Relaxed structures: P63/mmc Os(0001) on Fm-3m BaSe(100)

10 cells of Os(0001) on 3 of BaSe(100), with [1-100] along [011]; the film is strained by +2.8% and −1.1% in the plane and −0.2% along its normal. The learned potential PET-MAD placed the film on the substrate, for up to three pairs of terminations. DFT then relaxed up to 6 Å on each side of the interface, with the rest of the substrate held and the rest of the film rigid, and the same atoms of each slab alone.

The interface (Ba18Os60Se18), relaxed in r2SCAN+rVV10:
96
Lattice="4.6734 0 0 0 14.0203 0 0 0 43.2" pbc="T T F"
Se 0.002 0.005 6.63
Se 0.002 4.679 6.63
Se 0.002 9.352 6.63
Ba 2.339 2.341 6.653
Ba 2.339 7.014 6.653
Ba 2.339 11.687 6.653
Ba 0.003 0.005 9.883
Se 2.338 2.343 9.888
Ba 0.003 4.679 9.883
Se 2.338 7.017 9.888
Ba 0.003 9.352 9.883
Se 2.338 11.69 9.888
Se 0 0 13.203
Ba 2.337 2.337 13.203
Se 0 4.673 13.203
Ba 2.337 7.01 13.203
Se 0 9.347 13.203
Ba 2.337 11.684 13.203
Ba 0 0 16.508
Se 2.337 2.337 16.508
Ba 0 4.673 16.508
Se 2.337 7.01 16.508
Ba 0 9.347 16.508
Se 2.337 11.684 16.508
Se 0.043 4.664 19.731
Ba 2.375 2.33 19.83
Ba 2.375 7 19.825
Se 0.031 9.385 19.781
Ba 2.361 11.675 19.757
Se 0.03 13.967 19.784
Ba 0.05 4.662 22.989
Ba 0.078 0.075 23.067
Se 2.45 2.291 23.117
Se 2.459 7.019 23.098
Ba 0.081 9.227 23.062
Se 2.237 11.651 23.779
Os 2.851 1.854 25.873
Os 2.851 7.404 25.868
Os 2.86 10.248 25.937
Os 2.86 13.03 25.939
Os 0.556 0.456 26.018
Os 0.556 3.23 26.001
Os 2.858 4.629 25.989
Os 0.557 6.022 26.005
Os 0.556 8.795 26.016
Os 0.563 11.639 25.961
Os 3.632 0.433 28.015
Os 3.642 3.217 28.017
Os 3.64 6.037 28.017
Os 3.632 8.823 28.012
Os 1.305 10.237 28.041
Os 3.653 11.637 28.014
Os 1.305 13.038 28.044
Os 1.314 1.822 28.06
Os 1.312 4.626 28.066
Os 1.314 7.433 28.059
Os 0.53 0.417 30.168
Os 2.876 1.825 30.175
Os 0.53 3.222 30.176
Os 2.881 4.627 30.179
Os 0.53 6.032 30.175
Os 2.876 7.43 30.174
Os 0.529 8.837 30.167
Os 2.874 10.238 30.169
Os 0.528 11.637 30.172
Os 2.874 13.036 30.17
Os 3.656 0.421 32.353
Os 1.32 1.823 32.353
Os 3.656 3.225 32.353
Os 1.32 4.627 32.353
Os 3.656 6.029 32.353
Os 1.32 7.431 32.353
Os 3.656 8.833 32.353
Os 1.32 10.235 32.353
Os 3.656 11.637 32.353
Os 1.32 13.039 32.353
Os 0.549 0.422 34.525
Os 2.885 1.824 34.525
Os 0.549 3.226 34.525
Os 2.885 4.628 34.525
Os 0.549 6.03 34.525
Os 2.885 7.432 34.525
Os 0.549 8.834 34.525
Os 2.885 10.236 34.525
Os 0.549 11.638 34.525
Os 2.885 13.04 34.525
Os 3.644 0.422 36.603
Os 1.307 1.824 36.603
Os 3.644 3.226 36.603
Os 1.307 4.628 36.603
Os 3.644 6.03 36.603
Os 1.307 7.432 36.603
Os 3.644 8.834 36.603
Os 1.307 10.236 36.603
Os 3.644 11.639 36.603
Os 1.307 13.041 36.603

The strained slab of P63/mmc Os(0001) alone (Os60), relaxed in r2SCAN+rVV10:
60
Lattice="4.6734 0 0 0 14.0203 0 0 0 24" pbc="T T F"
Os 0.553 0.416 6.691
Os 2.889 1.818 6.691
Os 0.553 3.22 6.691
Os 2.89 4.622 6.691
Os 0.553 6.024 6.691
Os 2.89 7.426 6.691
Os 0.553 8.828 6.691
Os 2.889 10.23 6.691
Os 0.553 11.632 6.691
Os 2.889 13.034 6.691
Os 3.657 0.416 8.752
Os 1.321 1.818 8.752
Os 3.657 3.22 8.752
Os 1.321 4.622 8.752
Os 3.657 6.024 8.752
Os 1.321 7.426 8.752
Os 3.657 8.828 8.752
Os 1.321 10.23 8.752
Os 3.657 11.632 8.752
Os 1.321 13.034 8.752
Os 0.55 0.416 10.895
Os 2.887 1.818 10.895
Os 0.55 3.22 10.895
Os 2.887 4.622 10.895
Os 0.55 6.024 10.895
Os 2.887 7.426 10.895
Os 0.55 8.828 10.895
Os 2.887 10.23 10.895
Os 0.55 11.632 10.895
Os 2.887 13.034 10.895
Os 3.673 0.416 13.074
Os 1.336 1.818 13.074
Os 3.673 3.22 13.074
Os 1.336 4.622 13.074
Os 3.673 6.024 13.074
Os 1.336 7.426 13.074
Os 3.673 8.828 13.074
Os 1.336 10.23 13.074
Os 3.673 11.632 13.074
Os 1.336 13.034 13.074
Os 0.565 0.417 15.247
Os 2.902 1.819 15.247
Os 0.565 3.221 15.247
Os 2.902 4.623 15.247
Os 0.565 6.025 15.247
Os 2.902 7.427 15.247
Os 0.565 8.829 15.247
Os 2.902 10.231 15.247
Os 0.565 11.633 15.247
Os 2.902 13.035 15.247
Os 3.66 0.417 17.325
Os 1.323 1.819 17.325
Os 3.66 3.221 17.325
Os 1.323 4.623 17.325
Os 3.66 6.025 17.325
Os 1.323 7.427 17.325
Os 3.66 8.829 17.325
Os 1.323 10.231 17.325
Os 3.66 11.633 17.325
Os 1.323 13.035 17.325
